Relaxed surfaces of ZnInAsSe (Pmn21)

Miller indices refer to the conventional cell with roughly a = 4.2 Å, b = 8.4 Å, c = 5.9 Å. A slab's termination, or an adsorbate's site, needn't be the most stable one. Unless it was free, the lattice is the bulk crystal's, which may come from another functional.

A (010) slab (4 As, 4 In, 4 Se and 4 Zn atoms), relaxed in r2SCAN:
16
Lattice="4.1872 0 0 0 5.8654 0 0 0 29.1485" pbc="T T F"
Se 0 1.504 7.074
Zn 2.094 2.601 7.691
As 2.094 4.416 9.239
In 0 0.082 9.315
In 2.094 3.01 11.455
As 0 1.463 11.556
Zn 0 0.068 13.54
Se 2.094 4.539 13.65
Se 0 1.606 15.499
Zn 2.094 3.001 15.609
As 2.094 4.396 17.593
In 0 0.077 17.694
In 2.094 3.015 19.833
As 0 1.484 19.909
Zn 0 5.533 21.458
Se 2.094 4.437 22.075

A (100) slab (6 As, 6 In, 6 Se and 6 Zn atoms), relaxed in r2SCAN:
24
Lattice="5.8654 0 0 0 8.3461 0 0 0 24.808" pbc="T T F"
As 4.475 3.004 6.796
Se 4.431 7.423 7.177
In 3.256 5.124 7.62
Zn 3.263 1.151 7.726
In 5.766 3.129 9.096
Zn 5.775 7.341 9.223
Se 1.449 0.957 9.346
As 1.303 5.345 9.284
As 4.293 2.996 11.285
Se 4.384 7.399 11.342
Zn 2.862 1.036 11.431
In 2.854 5.18 11.406
In 5.787 3.166 13.402
Zn 5.795 7.31 13.378
Se 1.452 0.947 13.466
As 1.36 5.35 13.523
As 4.236 3.001 15.524
Se 4.381 7.389 15.462
Zn 2.842 1.005 15.585
In 2.833 5.217 15.712
Zn 0.331 7.195 17.082
In 0.323 3.222 17.188
Se 1.498 0.923 17.631
As 1.543 5.342 18.012

A (122) slab (10 As, 10 In, 10 Se and 10 Zn atoms), relaxed in r2SCAN with the first 8 atoms held:
40
Lattice="10.201 0 0 3.3726 9.652 0 0 0 22.8778" pbc="T T F"
As 6.688 7.599 11.334
Zn 2.512 2.719 11.427
Se 3.257 5.123 11.443
In 9.299 7.538 11.44
As 6.944 0.278 11.477
Zn 9.372 0.288 11.458
Se 10.231 2.652 11.544
In 5.943 5.111 11.463
As 6.636 0.429 6.901
As 10.276 2.833 6.96
Se 6.595 7.627 7.223
Se 3.358 5.211 7.295
In 9.143 0.627 7.632
In 9.152 7.801 7.736
Zn 2.304 3.084 7.799
Zn 5.667 5.473 7.836
In 9.368 3.826 9.222
In 5.973 1.428 9.297
As 6.747 3.917 9.278
Zn 2.579 6.317 9.318
Zn 5.906 8.754 9.325
Se 3.289 1.502 9.376
As 10.342 6.249 9.406
Se 3.418 8.692 9.451
As 3.353 1.535 13.387
Se 3.323 8.651 13.435
In 5.956 1.533 13.568
Zn 9.32 3.89 13.582
As 6.894 3.959 13.626
Zn 2.554 6.242 13.646
Se 10.231 6.229 13.587
In 6.022 8.68 13.654
Zn 9.122 0.547 14.963
In 2.377 3.141 15.129
Zn 9.064 7.757 15.118
In 5.681 5.545 15.308
Se 10.041 2.673 15.616
Se 6.862 0.196 15.671
As 3.146 5.454 15.9
As 6.825 7.774 15.973

A (110) slab (6 As, 6 In, 6 Se and 6 Zn atoms), relaxed in r2SCAN:
24
Lattice="5.8654 0 0 0 9.3375 0 0 0 26.5321" pbc="T T F"
As 4.556 5.671 7.791
Zn 2.992 4.067 8.347
Se 1.407 2.568 9.05
In 3.328 7.256 9.441
In 5.838 4.659 9.925
Se 4.468 0.154 10.011
Zn 2.862 1.777 10.952
As 1.323 6.676 10.968
As 4.281 3.612 11.769
Zn 5.782 8.513 11.845
Se 1.476 0.846 12.802
In 2.865 5.563 12.798
In 5.797 2.835 13.734
Se 4.409 7.553 13.73
Zn 2.85 9.223 14.687
As 1.348 4.787 14.763
As 4.256 1.722 15.564
Zn 5.795 6.622 15.58
Se 1.535 8.245 16.521
In 2.905 3.739 16.607
In 0.395 1.143 17.091
Se 4.34 5.831 17.482
Zn 0.059 4.332 18.185
As 1.623 2.728 18.741
